Relaxed crystal structures

Ag2Ca(CO3)2 (R-3), relaxed in r2SCAN:
{"group": "R-3", "cell": {"a": 5.182, "c": 17.744}, "sites": [["Ag", "6c", 0, 0, 0.1988], ["Ca", "3a", 0, 0, 0], ["C", "6c", 0, 0, 0.4143], ["O", "18f", 0.0546, 0.2711, 0.5855]]}

BaCa(CO3)2 (R3m), relaxed in r2SCAN:
{"group": "R3m", "cell": {"a": 5.127, "c": 17.563}, "sites": [["Ca", "3a", 0, 0, 0], ["Ba", "3a", 0, 0, 0.5064], ["C", "3a", 0, 0, 0.2386], ["C", "3a", 0, 0, 0.7196], ["O", "9b", 0.8552, 0.1448, 0.2362], ["O", "9b", 0.8554, 0.1446, 0.7184]]}

CaZn(CO3)2 (R32), relaxed in r2SCAN:
{"group": "R32", "cell": {"a": 4.758, "c": 16.694}, "sites": [["Zn", "3a", 0, 0, 0], ["Ca", "3b", 0, 0, 0.5], ["C", "6c", 0, 0, 0.2559], ["O", "18f", 0.2865, 0.0366, 0.2544]]}

CaZn(CO3)2 (R32), no spin, relaxed in r2SCAN:
{"group": "R32", "cell": {"a": 4.758, "c": 16.692}, "sites": [["Ca", "3a", 0, 0, 0], ["Zn", "3b", 0, 0, 0.5], ["C", "6c", 0, 0, 0.2441], ["O", "18f", 0.0366, 0.2865, 0.2456]]}

CaCd(CO3)2 (R32), relaxed in r2SCAN:
{"group": "R32", "cell": {"a": 4.899, "c": 17.4}, "sites": [["Cd", "3a", 0, 0, 0], ["Ca", "3b", 0, 0, 0.5], ["C", "6c", 0, 0, 0.2521], ["O", "18f", 0.2649, 0.0049, 0.2514]]}
